Relaxed structures from a DFT study of a free-standing (110) film of 6 cation layers cut from tetragonal (P42/nmc) Hf0.5Zr0.5O2; indexed on a 3.6 × 3.6 × 5.2 Å cell, Hf and Zr in alternate planes, with 1 H2O taken up on each face per 26 Å² cell

They can include metastable forms, forms that only their symmetry keeps from distorting, and reference structures, such as a clean host or a free molecule. Many lattices were held, and may come from another functional. Learned potentials proposed many of the starting structures, and made any amorphous part.

A film (4 H, 6 Hf, 26 O and 6 Zr atoms), relaxed in r2SCAN+rVV10:
42
Lattice="5.0625 0 0 0 5.1806 0 0 0 30.5" pbc="T T F"
H 2.356 2.31 7.006
H 4.952 0.679 7.558
O 2.979 1.9 7.606
O 3.579 4.441 7.721
O 0.557 1.328 7.863
Hf 4.425 2.933 8.708
Zr 2.308 0.316 8.865
O 0.834 4.126 9.425
O 3.791 1.388 10.03
O 3.402 3.95 10.253
O 1.334 1.281 10.572
Zr 4.98 5.09 11.21
Hf 2.659 2.424 11.624
O 1.331 3.889 12.33
O 4.059 1.271 12.669
O 3.922 3.914 12.653
O 1.586 1.46 13.167
Hf 0.138 2.733 13.909
Zr 2.665 5.026 13.905
O 0.851 4.473 14.847
O 3.323 3.21 14.898
O 3.38 0.668 15.612
O 0.741 1.958 15.69
Zr 0.119 0.067 16.587
Hf 2.662 2.381 16.629
O 3.99 3.789 17.51
O 1.423 1.092 17.822
O 1.449 3.758 17.791
O 3.905 1.217 18.122
Hf 0.135 2.627 18.924
Zr 2.582 5.073 19.193
O 3.566 3.373 19.955
O 1.156 1.251 20.206
O 1.133 3.843 20.404
O 3.507 0.77 21.066
Hf 2.388 2.523 21.58
Zr 0.217 5.169 21.758
O 4.121 3.388 22.566
O 1.083 1.433 22.739
H 4.807 2.789 22.923
O 1.644 4.012 22.891
H 2.247 4.448 23.494

A film (4 H, 6 Hf, 26 O and 6 Zr atoms), relaxed in r2SCAN+rVV10:
42
Lattice="5.0625 0 0 0 5.1806 0 0 0 30.3" pbc="T T F"
H 2.837 2.548 6.983
H 4.486 5.131 7.452
O 3.245 1.989 7.645
O 0.767 1.322 7.722
O 3.858 4.44 7.75
Zr 2.236 0.427 8.702
Hf 4.792 2.67 8.863
O 0.994 4.214 9.593
O 3.703 1.193 10.011
O 1.137 1.622 10.223
O 3.643 3.749 10.287
Zr 4.986 5.159 11.267
Hf 2.543 2.529 11.435
O 1.185 3.642 12.463
O 3.824 1.466 12.585
O 1.254 1.013 12.667
O 3.795 4.078 12.715
Hf 0.005 2.57 13.853
Zr 2.53 5.159 13.905
O 3.798 1.022 15.148
O 1.267 4.08 15.15
O 1.266 1.556 15.151
O 3.8 3.551 15.152
Hf 2.525 2.574 16.447
Zr 0.005 5.16 16.395
O 1.279 1.018 17.636
O 3.796 4.086 17.587
O 3.772 1.472 17.712
O 1.342 3.648 17.832
Hf 5.049 2.538 18.864
Zr 2.609 5.168 19.033
O 3.953 3.757 20.015
O 1.393 1.634 20.078
O 3.889 1.202 20.288
O 1.539 4.225 20.706
Hf 2.8 2.68 21.437
Zr 0.295 0.437 21.597
O 1.762 1.333 22.578
O 3.736 4.45 22.551
O 4.347 1.998 22.654
H 3.109 5.14 22.85
H 4.754 2.556 23.317

A film (4 H, 6 Hf, 26 O and 6 Zr atoms), relaxed in r2SCAN+rVV10:
42
Lattice="5.0625 0 0 0 5.1806 0 0 0 30.5" pbc="T T F"
H 4.604 0.664 7.023
H 2.11 2.282 7.54
O 4.002 1.11 7.62
O 3.472 3.697 7.797
O 1.428 1.703 7.928
Zr 2.588 5.124 8.776
Hf 4.761 2.571 8.947
O 0.845 4.317 9.544
O 3.528 1.223 10.116
O 3.538 3.822 10.337
O 0.887 1.728 10.497
Zr 4.985 0.05 11.379
Hf 2.472 2.523 11.533
O 1.144 3.721 12.532
O 3.811 1.489 12.677
O 1.252 1.071 12.81
O 3.746 4.087 12.797
Hf 5.055 2.618 13.943
Zr 2.54 0.015 14.013
O 3.796 1.083 15.246
O 1.263 4.132 15.246
O 1.262 1.626 15.255
O 3.797 3.614 15.254
Zr 5.052 0.015 16.487
Hf 2.534 2.62 16.557
O 1.277 1.066 17.698
O 3.839 4.097 17.71
O 3.782 1.497 17.817
O 1.378 3.72 17.957
Hf 0.055 2.528 18.966
Zr 2.605 0.056 19.122
O 1.643 1.741 20.003
O 4.054 3.821 20.168
O 4.061 1.223 20.38
O 1.684 4.326 20.953
Hf 2.83 2.578 21.552
Zr 5.002 5.129 21.724
O 1.099 1.709 22.571
O 4.116 3.705 22.707
O 3.588 1.117 22.878
H 0.418 2.287 22.962
H 2.987 0.673 23.477

A film (4 H, 6 Hf, 26 O and 6 Zr atoms), relaxed in r2SCAN+rVV10:
42
Lattice="5.0625 0 0 0 5.1806 0 0 0 30.3" pbc="T T F"
H 2.87 2.687 7.004
H 4.51 0.074 7.469
O 0.794 1.456 7.725
O 3.274 2.119 7.66
O 3.881 4.566 7.767
Zr 2.259 0.56 8.709
Hf 4.825 2.795 8.875
O 1.019 4.342 9.578
O 3.739 1.307 10.031
O 1.176 1.744 10.232
O 3.683 3.861 10.315
Zr 5.025 0.08 11.277
Hf 2.607 2.609 11.46
O 1.228 3.761 12.426
O 3.87 1.535 12.631
O 1.312 1.138 12.667
O 3.843 4.156 12.747
Hf 0.083 2.682 13.843
Zr 2.537 0.044 13.912
O 1.247 4.127 15.057
O 1.229 1.586 15.164
O 3.818 3.512 15.19
O 3.726 0.975 15.288
Zr 0.028 5.11 16.417
Hf 2.582 2.469 16.478
O 1.352 0.958 17.589
O 1.284 3.591 17.685
O 3.793 4.058 17.663
O 3.785 1.429 17.88
Hf 5.043 2.627 18.904
Zr 2.533 5.103 19.045
O 1.061 1.346 20.046
O 3.692 3.513 20.119
O 1.215 3.939 20.278
O 3.512 0.933 20.712
Hf 2.209 2.427 21.452
Zr 5.025 4.971 21.582
O 1.297 0.876 22.535
O 3.319 3.944 22.62
O 0.748 3.336 22.681
H 2.636 4.527 22.996
H 0.264 2.783 23.296

A film (4 H, 6 Hf, 26 O and 6 Zr atoms), relaxed in r2SCAN+rVV10:
42
Lattice="5.0625 0 0 0 5.1806 0 0 0 30.4" pbc="T T F"
H 4.604 0.626 7.001
H 2.115 2.252 7.542
O 4.009 1.064 7.61
O 3.465 3.652 7.795
O 1.429 1.666 7.915
Zr 2.587 5.091 8.768
Hf 4.765 2.532 8.935
O 0.851 4.266 9.527
O 3.527 1.199 10.098
O 3.545 3.797 10.337
O 0.893 1.668 10.485
Zr 4.984 0.007 11.37
Hf 2.471 2.484 11.52
O 1.127 3.694 12.496
O 3.815 1.437 12.651
O 1.255 1.058 12.823
O 3.733 4.026 12.798
Hf 5.041 2.583 13.934
Zr 2.541 5.154 14
O 3.78 1.047 15.221
O 1.244 4.096 15.205
O 1.22 1.58 15.287
O 3.791 3.578 15.257
Zr 0.002 0.004 16.485
Hf 2.505 2.596 16.535
O 3.772 4.126 17.687
O 1.266 1.028 17.754
O 3.765 1.507 17.784
O 1.312 3.669 17.888
Hf 5.033 2.57 18.946
Zr 2.603 0.021 19.127
O 3.953 3.788 20.112
O 1.376 1.69 20.177
O 3.872 1.234 20.369
O 1.536 4.274 20.785
Hf 2.788 2.72 21.523
Zr 0.286 0.478 21.683
O 3.725 4.492 22.639
O 1.756 1.367 22.669
O 4.34 2.041 22.734
H 3.098 0.002 22.938
H 4.743 2.6 23.399

A film (4 H, 6 Hf, 26 O and 6 Zr atoms), relaxed in r2SCAN+rVV10:
42
Lattice="5.0625 0 0 0 5.1806 0 0 0 30.7" pbc="T T F"
H 0.399 4.004 7.012
H 2.9 2.306 7.572
O 1.012 3.531 7.575
O 1.6 0.961 7.866
O 3.59 2.929 7.881
Zr 2.438 4.637 8.777
Hf 0.23 2.05 8.896
O 4.204 0.309 9.301
O 1.458 3.328 10.066
O 1.41 0.795 10.491
O 4.049 2.978 10.474
Zr 5.038 4.591 11.244
Hf 2.48 2.242 11.623
O 3.713 0.649 12.113
O 1.344 3.768 12.623
O 3.865 3.384 12.995
O 1.49 1.306 13.26
Zr 2.813 4.968 13.896
Hf 0.303 2.651 14.261
O 4.074 1.124 14.81
O 1.38 4.16 15.236
O 3.901 3.853 15.56
O 1.304 1.666 15.924
Zr 4.961 0.244 16.548
Hf 2.456 3.035 16.872
O 4.064 1.85 17.515
O 1.172 4.366 17.83
O 3.701 4.361 18.132
O 1.63 1.94 18.614
Hf 4.966 2.99 19.149
Zr 2.509 0.322 19.465
O 4.222 1.318 20.112
O 1.267 4.073 20.387
O 3.808 3.988 20.678
O 1.697 1.263 21.412
Zr 5.027 0.121 21.865
Hf 2.475 3.065 21.958
O 4.12 1.904 22.803
O 0.976 3.898 22.924
H 4.761 2.581 23.117
O 3.501 4.525 23.151
H 2.959 5.105 23.688
